Relaxed surfaces of TbCu2In (Fm-3m)

Miller indices refer to the conventional cell with roughly a = 6.5 Å. A slab's termination, or an adsorbate's site, needn't be the most stable one. Unless it was free, the lattice is the bulk crystal's, which may come from another functional.

A (110) slab (14 Cu, 7 In and 7 Tb atoms), relaxed in PBEsol:
28
Lattice="4.6248 0 0 0 6.5404 0 0 0 29.2543" pbc="T T F"
Tb 0 0 7.5
In 0 3.27 7.732
Cu 2.312 1.724 7.818
Cu 2.312 4.817 7.818
Cu 0 1.517 9.866
Cu 0 5.024 9.866
In 2.312 0 9.987
Tb 2.312 3.27 10.078
Tb 0 0 12.286
In 0 3.27 12.291
Cu 2.312 1.606 12.358
Cu 2.312 4.935 12.358
In 2.312 0 14.627
Cu 0 1.633 14.627
Tb 2.312 3.27 14.627
Cu 0 4.907 14.627
Cu 2.312 1.606 16.896
Cu 2.312 4.935 16.896
Tb 0 0 16.969
In 0 3.27 16.963
Tb 2.312 3.27 19.177
In 2.312 0 19.267
Cu 0 1.517 19.389
Cu 0 5.024 19.389
Cu 2.312 1.724 21.436
Cu 2.312 4.817 21.436
In 0 3.27 21.522
Tb 0 0 21.755

A (111) slab (8 Cu, 4 In and 4 Tb atoms), relaxed in PBEsol with the first 6 atoms held:
16
Lattice="4.6248 0 0 -2.3124 4.0052 0 0 0 29.5404" pbc="T T F"
In 2.312 1.335 12.41
Cu 0 0 13.354
Tb 0 2.67 14.298
Cu 2.312 1.335 15.242
In 0 0 16.186
Cu 0 2.67 17.13
Cu 0 0 7.89
Cu 2.312 1.335 8.548
In 0 2.67 8.613
Tb 0 0 10.47
Cu 0 2.67 11.504
Tb 2.312 1.335 18.089
Cu 0 0 19.04
In 0 2.67 19.977
Cu 2.312 1.335 20.948
Tb 0 0 21.811

A (100) slab (20 Cu, 10 In and 10 Tb atoms), relaxed in PBEsol with the first 16 atoms held:
40
Lattice="6.5404 0 0 0 6.5404 0 0 0 30.096" pbc="T T F"
In 0 0 12.595
Tb 3.27 0 12.595
Tb 0 3.27 12.595
In 3.27 3.27 12.595
Cu 1.635 1.635 14.23
Cu 4.905 1.635 14.23
Cu 1.635 4.905 14.23
Cu 4.905 4.905 14.23
Tb 0 0 15.866
In 3.27 0 15.866
In 0 3.27 15.866
Tb 3.27 3.27 15.866
Cu 1.635 1.635 17.501
Cu 4.905 1.635 17.501
Cu 1.635 4.905 17.501
Cu 4.905 4.905 17.501
Cu 2.022 2.022 7.746
Cu 4.518 2.022 7.746
Cu 2.022 4.518 7.746
Cu 4.518 4.518 7.746
Tb 0 0 8.772
In 3.27 0 9.141
In 0 3.27 9.141
Tb 3.27 3.27 9.71
Cu 1.377 1.377 10.772
Cu 5.163 1.377 10.772
Cu 1.377 5.163 10.772
Cu 5.163 5.163 10.772
In 0 0 19.142
Tb 3.27 0 19.1
Tb 0 3.27 19.1
In 3.27 3.27 19.145
Cu 1.639 1.639 20.8
Cu 4.902 1.639 20.8
Cu 1.639 4.902 20.8
Cu 4.902 4.902 20.8
In 3.27 0 22.338
In 0 3.27 22.338
Tb 0 0 22.452
Tb 3.27 3.27 22.46

A (331) slab (14 Cu, 7 In and 7 Tb atoms), relaxed in PBEsol with the first 10 atoms held:
28
Lattice="4.6248 0 0 2.3124 10.0795 0 0 0 25.5082" pbc="T T F"
In 2.312 0.53 11.066
Cu 2.312 9.018 11.441
Tb 4.625 7.427 11.816
Cu 2.312 5.835 12.191
In 4.625 4.244 12.567
Cu 2.312 2.652 12.942
Tb 4.625 1.061 13.317
Cu 4.625 9.549 13.692
In 2.312 7.957 14.067
Cu 4.625 6.366 14.442
Cu 2.312 4.805 7.953
In 4.624 3.254 8.185
Cu 2.311 1.78 8.588
Tb 4.624 0.049 8.746
Cu 4.624 5.798 8.947
Cu 4.624 8.448 9.269
In 2.312 6.995 9.546
Tb 2.312 3.843 10.359
Cu 4.625 2.084 10.7
Tb 2.312 4.75 14.767
Cu 4.624 3.162 15.164
In 2.312 1.56 15.591
Cu 2.312 10.034 15.943
Tb 4.624 8.492 16.395
Cu 2.311 6.738 16.649
In 4.625 5.268 17.016
Cu 2.313 3.833 17.364
Tb 4.624 2.127 17.716

A (211) slab (16 Cu, 8 In and 8 Tb atoms), relaxed in PBEsol:
32
Lattice="4.6248 0 0 0 11.3283 0 0 0 24.7254" pbc="T T F"
In 0 1.851 7.696
Tb 0 7.432 7.729
Cu 0 10.438 7.911
Cu 0 4.636 8.025
Cu 2.312 0.498 8.142
Cu 2.312 6.254 8.832
In 2.312 9.276 8.851
Tb 2.312 3.442 8.979
Cu 0 8.635 10.286
Tb 0 0.146 10.363
In 0 5.683 10.445
Cu 0 2.957 10.556
Tb 2.312 7.481 11.548
Cu 2.312 10.289 11.544
Cu 2.312 4.588 11.566
In 2.312 1.845 11.825
In 0 9.484 12.901
Cu 0 1.039 13.181
Tb 0 3.847 13.178
Cu 0 6.741 13.16
Cu 2.312 8.371 14.17
In 2.312 5.646 14.28
Cu 2.312 2.693 14.44
Tb 2.312 11.183 14.362
Tb 0 7.886 15.747
In 0 2.053 15.874
Cu 0 5.074 15.893
Cu 0 10.83 16.584
Cu 2.312 6.692 16.7
Cu 2.312 0.89 16.814
Tb 2.312 3.896 16.996
In 2.312 9.478 17.029
